Relaxed surfaces of HgBiSb (C2/m)

Miller indices refer to the conventional cell with roughly a = 6.4 Å, b = 6.4 Å, c = 9.4 Å, beta = 91.8°. A slab's termination, or an adsorbate's site, needn't be the most stable one. Unless it was free, the lattice is the bulk crystal's, which may come from another functional.

A (001) slab with Hg2 beyond the crystal's formula (2 Bi, 4 Hg and 2 Sb atoms), relaxed in r2SCAN+rVV10:
8
Lattice="4.4567 0 0 -0.0429 4.4565 0 0 0 23.8518" pbc="T T F"
Hg 3.548 0.9 6.923
Hg 1.289 3.138 7.448
Bi 3.147 1.297 10.267
Sb 0.896 3.527 10.603
Sb 3.15 1.294 13.249
Bi 0.899 3.524 13.585
Hg 2.757 1.683 16.404
Hg 0.498 3.921 16.929

A (001) slab (8 Bi, 8 Hg and 8 Sb atoms), relaxed in r2SCAN+rVV10:
24
Lattice="6.2723 0 0 0 6.333 0 0 0 32.4914" pbc="T T F"
Hg 2.32 0.927 7.14
Hg 1.104 4.121 7.216
Bi 0.062 1.896 9.877
Bi 3.251 5.055 9.882
Sb 3.035 2.125 10.282
Sb 6.205 5.294 10.262
Sb 6.176 2.14 12.878
Sb 3.054 5.304 12.882
Bi 0.083 5.095 13.241
Bi 3.198 1.925 13.255
Hg 0.095 1.657 15.941
Hg 3.218 4.833 15.941
Hg 3.222 1.605 16.536
Hg 0.082 4.759 16.515
Bi 0.016 1.421 19.239
Bi 3.123 4.591 19.24
Sb 2.983 1.627 19.609
Sb 6.103 4.789 19.59
Sb 6.137 1.62 22.209
Sb 2.965 4.795 22.204
Bi 3.187 1.403 22.609
Bi 6.267 4.558 22.591
Hg 1.203 2.705 25.346
Hg 1.907 5.892 25.413

A (001) slab with Hg2 beyond the crystal's formula (4 Bi, 6 Hg and 4 Sb atoms), relaxed in r2SCAN+rVV10:
14
Lattice="6.2723 0 0 0 6.333 0 0 0 23.8518" pbc="T T F"
Hg 3.136 5.031 6.815
Hg 3.136 1.816 7.516
Hg 0 4.903 7.498
Bi 0 1.555 10.182
Bi 3.136 4.735 10.231
Sb 3.136 1.76 10.674
Sb 0 4.925 10.709
Sb 0 1.925 13.143
Sb 3.136 5.091 13.178
Bi 3.136 2.115 13.621
Bi 0 5.296 13.67
Hg 3.136 5.035 16.336
Hg 0 1.947 16.354
Hg 3.136 1.82 17.037
